Relaxed structures from a DFT study of one Au atom on free-standing pristine monolayer 1H-WS2

They can include metastable forms and reference structures, such as a clean host or a free molecule. Learned potentials proposed many of the starting structures, and made any amorphous part.

A slab (AuS54W27, net moment 1 μB), relaxed in r2SCAN+rVV10:
82
Lattice="14.2655 8.2362 0 -14.2655 8.2362 0 0 0 17" pbc="T T F"
S -1.588 0.919 5.794
S 1.586 0.919 5.794
S -6.341 3.662 5.798
S -3.172 3.662 5.798
S -0.001 3.661 5.799
S 3.17 3.662 5.798
S 6.34 3.662 5.798
S -11.092 6.406 5.794
S -7.924 6.407 5.798
S -4.756 6.407 5.799
S -1.586 6.406 5.798
S 1.584 6.406 5.798
S 4.754 6.406 5.799
S 7.923 6.407 5.798
S 11.091 6.406 5.793
S -9.51 9.153 5.798
S -6.34 9.152 5.798
S -3.172 9.151 5.798
S -0.001 9.15 5.798
S 3.17 9.151 5.798
S 6.339 9.152 5.798
S 9.508 9.153 5.798
S -4.756 11.897 5.798
S -1.588 11.894 5.793
S 1.587 11.894 5.793
S 4.754 11.897 5.799
S -0.001 14.643 5.789
W -3.172 1.832 7.361
W -0.001 1.829 7.361
W 3.17 1.832 7.361
W -7.926 4.577 7.362
W -4.756 4.576 7.362
W -1.586 4.576 7.362
W 1.585 4.576 7.362
W 4.755 4.577 7.362
W 7.925 4.577 7.362
W -12.676 7.324 7.353
W -9.509 7.322 7.361
W -6.341 7.322 7.362
W -3.171 7.321 7.362
W -0.001 7.321 7.362
W 3.169 7.321 7.362
W 6.339 7.322 7.362
W 9.508 7.322 7.361
W 12.675 7.324 7.353
W -7.925 10.068 7.362
W -4.755 10.067 7.362
W -1.586 10.066 7.36
W 1.585 10.066 7.36
W 4.754 10.067 7.362
W 7.924 10.068 7.362
W -3.169 12.813 7.36
W -0.001 12.807 7.353
W 3.168 12.813 7.36
S -1.587 0.915 8.925
S 1.585 0.915 8.925
S -6.342 3.661 8.926
S -3.171 3.661 8.926
S -0.001 3.659 8.925
S 3.17 3.661 8.926
S 6.34 3.661 8.926
S -11.096 6.408 8.925
S -7.926 6.407 8.926
S -4.756 6.407 8.926
S -1.586 6.406 8.926
S 1.584 6.406 8.926
S 4.754 6.407 8.926
S 7.924 6.407 8.925
S 11.095 6.408 8.925
S -9.511 9.152 8.925
S -6.34 9.152 8.926
S -3.171 9.152 8.925
S -0.001 9.152 8.924
S 3.169 9.152 8.925
S 6.339 9.152 8.926
S 9.509 9.152 8.925
S -4.754 11.898 8.925
S -1.585 11.897 8.924
S 1.583 11.897 8.925
S 4.753 11.898 8.925
S -0.001 14.642 8.891
Au -0.013 14.612 11.211

A slab (AuS54W27, net moment 1 μB), relaxed in r2SCAN+rVV10:
82
Lattice="14.2655 8.2362 0 -14.2655 8.2362 0 0 0 17" pbc="T T F"
S -1.584 0.914 5.908
S 1.583 0.915 5.908
S -6.341 3.66 5.901
S -3.17 3.66 5.903
S -0.001 3.658 5.908
S 3.169 3.661 5.905
S 6.339 3.661 5.903
S -11.098 6.408 5.906
S -7.929 6.407 5.902
S -4.757 6.406 5.9
S -1.585 6.403 5.903
S 1.584 6.402 5.904
S 4.755 6.405 5.902
S 7.926 6.406 5.903
S 11.096 6.407 5.906
S -0.001 9.15 5.899
S 3.17 9.15 5.899
S -9.512 9.152 5.903
S -6.341 9.152 5.901
S -3.172 9.15 5.899
S 6.34 9.151 5.9
S 9.51 9.151 5.902
S -4.755 11.898 5.903
S -1.587 11.897 5.899
S 1.585 11.897 5.899
S 4.753 11.898 5.901
S -0.001 14.645 5.905
W -3.174 1.832 7.464
W -0.001 1.829 7.475
W 3.173 1.832 7.465
W -7.926 4.575 7.464
W -4.756 4.576 7.465
W -1.586 4.574 7.47
W 1.584 4.574 7.471
W 4.755 4.577 7.467
W 7.924 4.575 7.466
W -12.683 7.322 7.473
W -9.512 7.322 7.468
W -6.341 7.321 7.464
W -3.172 7.321 7.464
W -0.001 7.321 7.465
W 3.169 7.321 7.464
W 6.34 7.321 7.465
W 9.511 7.321 7.468
W 12.681 7.321 7.473
W -7.925 10.066 7.466
W -4.756 10.066 7.464
W -1.587 10.065 7.462
W 1.585 10.065 7.462
W 4.754 10.066 7.463
W 7.923 10.066 7.465
W -3.17 12.812 7.467
W -0.001 12.808 7.461
W 3.168 12.812 7.466
S 1.577 0.91 9.041
S -6.342 3.661 9.027
S -3.174 3.66 9.03
S -0.001 3.661 9.038
S 3.171 3.661 9.032
S 6.34 3.66 9.03
S -7.925 6.405 9.028
S -4.756 6.407 9.028
S -1.586 6.407 9.029
S 1.584 6.408 9.03
S 4.754 6.407 9.029
S 7.924 6.406 9.03
S 11.094 6.405 9.035
S 12.686 9.146 9.04
S -9.509 9.152 9.031
S -6.34 9.151 9.028
S -3.171 9.151 9.027
S -0.001 9.152 9.026
S 3.169 9.152 9.027
S 6.338 9.152 9.028
S 9.508 9.152 9.03
S -4.756 11.896 9.029
S -1.585 11.894 9.027
S 1.583 11.894 9.027
S 4.755 11.896 9.027
S -0.001 14.647 9.038
S 3.17 14.641 9.034
Au -0.017 0.035 11.101

A slab (AuS54W27, net moment 1 μB), relaxed in r2SCAN+rVV10:
82
Lattice="14.2655 8.2362 0 -14.2655 8.2362 0 0 0 17" pbc="T T F"
S 1.565 0.926 5.789
S -6.361 3.671 5.798
S -3.192 3.672 5.798
S -0.022 3.675 5.793
S 3.152 3.675 5.794
S 6.322 3.672 5.798
S -7.945 6.417 5.799
S -4.776 6.417 5.798
S -1.606 6.418 5.798
S 1.565 6.416 5.799
S 4.736 6.418 5.798
S 7.906 6.417 5.798
S 11.076 6.417 5.799
S -9.526 9.162 5.794
S -6.359 9.162 5.798
S -3.19 9.162 5.799
S -0.02 9.161 5.798
S 3.15 9.161 5.798
S 6.32 9.162 5.799
S 9.489 9.162 5.798
S 12.656 9.162 5.793
S -4.775 11.908 5.798
S -1.606 11.906 5.798
S 1.565 11.906 5.798
S 4.736 11.906 5.798
S -0.022 14.649 5.794
S 3.152 14.649 5.794
W -0.025 1.844 7.353
W 3.155 1.844 7.353
W -7.946 4.586 7.362
W -4.776 4.587 7.362
W -1.606 4.588 7.36
W 1.565 4.585 7.36
W 4.736 4.588 7.36
W 7.906 4.587 7.362
W -9.532 7.332 7.36
W -6.36 7.332 7.362
W -3.191 7.332 7.362
W -0.02 7.331 7.362
W 3.151 7.331 7.362
W 6.321 7.332 7.362
W 9.491 7.332 7.362
W 12.662 7.333 7.36
W -7.944 10.077 7.361
W -4.775 10.077 7.362
W -1.605 10.077 7.362
W 1.565 10.076 7.362
W 4.735 10.077 7.362
W 7.905 10.077 7.362
W 11.074 10.077 7.36
W -3.19 12.822 7.362
W -0.021 12.821 7.361
W 3.151 12.821 7.361
W 1.565 15.562 7.353
S -1.605 0.927 8.924
S 1.565 0.926 8.89
S -6.361 3.672 8.926
S -3.191 3.671 8.924
S -0.021 3.67 8.924
S 3.151 3.67 8.925
S 6.321 3.671 8.924
S -7.947 6.417 8.925
S -4.776 6.417 8.926
S -1.605 6.417 8.925
S 1.565 6.415 8.925
S 4.736 6.416 8.926
S 7.906 6.417 8.926
S 11.077 6.417 8.925
S -9.53 9.163 8.925
S -6.36 9.162 8.926
S -3.19 9.162 8.926
S -0.02 9.161 8.926
S 3.15 9.161 8.926
S 6.32 9.162 8.926
S 9.49 9.162 8.925
S -4.775 11.908 8.926
S -1.605 11.907 8.926
S 1.565 11.907 8.925
S 4.735 11.907 8.926
S -0.019 14.652 8.925
S 3.149 14.652 8.925
Au 1.55 0.936 11.211

A slab (AuS54W27, net moment 1 μB), relaxed in r2SCAN+rVV10:
82
Lattice="14.2655 8.2362 0 -14.2655 8.2362 0 0 0 17" pbc="T T F"
S 3.186 3.647 5.798
S -3.158 3.65 5.794
S 0.016 3.65 5.794
S -7.912 6.393 5.799
S -4.742 6.393 5.798
S -1.571 6.392 5.799
S 1.6 6.393 5.798
S 4.77 6.392 5.799
S 7.939 6.392 5.799
S -12.662 9.137 5.794
S -9.495 9.138 5.798
S -6.326 9.137 5.799
S -3.156 9.137 5.799
S 0.014 9.137 5.799
S 3.184 9.137 5.799
S 6.353 9.138 5.798
S 9.52 9.137 5.793
S 12.694 9.137 5.789
S -7.911 11.883 5.799
S -4.742 11.881 5.798
S -1.571 11.881 5.798
S 1.6 11.882 5.798
S 4.769 11.883 5.799
S 7.938 11.884 5.798
S -3.158 14.625 5.794
S 0.016 14.625 5.794
S 3.184 14.628 5.799
W 0.019 1.819 7.353
W -4.742 4.563 7.36
W -1.571 4.56 7.36
W 1.6 4.563 7.361
W 4.77 4.562 7.362
W -9.497 7.308 7.362
W -6.327 7.307 7.362
W -3.157 7.307 7.362
W 0.014 7.307 7.362
W 3.185 7.307 7.362
W 6.354 7.308 7.362
W 9.526 7.308 7.36
W -11.08 10.053 7.361
W -7.911 10.053 7.362
W -4.741 10.052 7.362
W -1.571 10.052 7.362
W 1.599 10.052 7.362
W 4.769 10.053 7.362
W 7.938 10.053 7.36
W 11.104 10.055 7.353
W -6.326 12.798 7.362
W -3.157 12.797 7.361
W 0.015 12.797 7.361
W 3.184 12.798 7.362
W 6.353 12.799 7.362
W -1.571 15.538 7.353
W 1.598 15.544 7.361
S -3.157 3.646 8.925
S 0.015 3.646 8.925
S 3.185 3.647 8.925
S -7.912 6.392 8.926
S -4.742 6.392 8.926
S -1.571 6.39 8.925
S 1.599 6.392 8.926
S 4.77 6.392 8.926
S 7.941 6.393 8.925
S -12.667 9.139 8.925
S -9.496 9.138 8.926
S -6.326 9.137 8.926
S -3.156 9.137 8.926
S 0.014 9.137 8.926
S 3.184 9.138 8.926
S 6.354 9.138 8.926
S 9.524 9.139 8.925
S 12.694 9.137 8.891
S -7.911 11.883 8.926
S -4.741 11.883 8.926
S -1.571 11.882 8.925
S 1.599 11.883 8.926
S 4.769 11.883 8.926
S 7.939 11.883 8.924
S -3.155 14.628 8.925
S 0.013 14.628 8.925
S 3.182 14.629 8.925
Au 12.676 9.129 11.211
